Relaxed surfaces of TaNa3Te4 (P-43m)

Miller indices refer to the conventional cell with roughly a = 7.3 Å. A slab's termination, or an adsorbate's site, needn't be the most stable one. Unless it was free, the lattice is the bulk crystal's, which may come from another functional.

A (100) slab (12 Na, 4 Ta and 16 Te atoms), relaxed in r2SCAN+rVV10 with the first 10 atoms held:
32
Lattice="7.4566 0 0 0 14.9132 0 0 0 29.8132" pbc="T T F"
Te 5.939 1.517 12.696
Te 1.517 5.939 12.696
Te 5.939 8.974 12.696
Te 1.517 13.396 12.696
Na 0 0 14.907
Na 0 7.457 14.907
Te 1.517 1.517 17.117
Te 5.939 5.939 17.117
Te 1.517 8.974 17.117
Te 5.939 13.396 17.117
Na 0 0 7.671
Te 5.97 5.985 9.594
Te 1.487 8.928 9.594
Te 1.527 1.551 9.696
Te 5.93 13.363 9.696
Ta 0 7.457 11.147
Na 3.728 7.457 11.137
Ta 0 0 11.201
Na 3.728 0 11.231
Na 7.377 3.829 11.202
Na 0.079 11.084 11.202
Na 7.377 3.627 18.611
Ta 0 7.457 18.612
Na 3.728 7.457 18.582
Na 0.079 11.286 18.611
Ta 0 0 18.667
Na 3.728 0 18.677
Te 1.527 5.906 20.118
Te 5.93 9.007 20.118
Te 5.97 1.472 20.219
Te 1.487 13.442 20.219
Na 0 7.457 22.143

A (100) slab (6 Na, 2 Ta and 8 Te atoms), relaxed in r2SCAN+rVV10 with the first 6 atoms held:
16
Lattice="7.4566 0 0 0 7.4566 0 0 0 27.6024" pbc="T T F"
Ta 0 0 11.178
Na 3.728 0 11.178
Na 0 3.728 11.178
Te 1.517 1.517 12.696
Te 5.939 5.939 12.696
Na 0 0 14.907
Na 0 0 7.674
Te 5.913 1.544 9.627
Te 1.544 5.913 9.627
Te 5.905 1.551 16.958
Te 1.551 5.905 16.958
Ta 0 0 18.459
Na 3.728 0 18.556
Na 0 3.728 18.556
Te 1.453 1.453 20.037
Te 6.004 6.004 20.037

A (110) slab (9 Na, 3 Ta and 12 Te atoms), relaxed in r2SCAN+rVV10 with the first 12 atoms held:
24
Lattice="7.4566 0 0 0 10.5453 0 0 0 30.7179" pbc="T T F"
Te 1.517 5.273 12.232
Na 0 2.636 12.723
Na 0 7.909 12.723
Te 1.517 0 13.213
Ta 0 0 15.359
Na 3.728 0 15.359
Te 5.939 2.146 15.359
Te 5.939 8.399 15.359
Te 1.517 0 17.505
Na 0 2.636 17.995
Na 0 7.909 17.995
Te 1.517 5.273 18.486
Te 1.576 5.484 7.955
Na 0.799 8.337 8.55
Te 6.168 3.056 9.898
Na 3.776 5.02 10.108
Ta 0.037 5.285 10.054
Te 5.852 7.375 10.132
Na 3.776 5.02 20.61
Te 5.852 7.375 20.586
Ta 0.037 5.285 20.664
Te 6.168 3.056 20.82
Na 0.799 8.337 22.168
Te 1.576 5.484 22.763

A (210) slab (12 Na, 4 Ta and 16 Te atoms), relaxed in r2SCAN+rVV10 with the first 16 atoms held:
32
Lattice="7.4566 0 0 0 16.6735 0 0 0 30.2747" pbc="T T F"
Te 1.517 14.017 12.083
Na 0 0 12.452
Te 1.517 2.656 12.821
Te 5.939 11.303 13.441
Na 0 5.002 14.119
Ta 0 13.339 14.119
Na 3.728 13.339 14.119
Te 5.939 15.375 14.798
Te 1.517 7.348 15.418
Na 0 10.004 15.787
Te 1.517 12.66 16.155
Te 5.939 4.633 16.775
Ta 0 6.669 17.454
Na 3.728 6.669 17.454
Na 0 15.006 17.454
Te 5.939 8.705 18.133
Na 5.239 4.07 8.38
Te 2.146 3.926 8.788
Te 6.253 1.434 9.781
Ta 0.368 3.378 10.593
Te 6.318 5.491 11.02
Na 4.112 3.223 11.369
Na 1.208 10.848 12.101
Te 1.663 0.583 18.627
Na 0.126 3.274 19.086
Te 1.473 6.051 19.485
Te 5.972 14.566 20.044
Na 3.914 0.161 20.74
Ta 0.188 16.54 20.712
Te 6.315 1.905 21.574
Na 0.687 13.154 21.583
Te 1.735 15.746 22.656
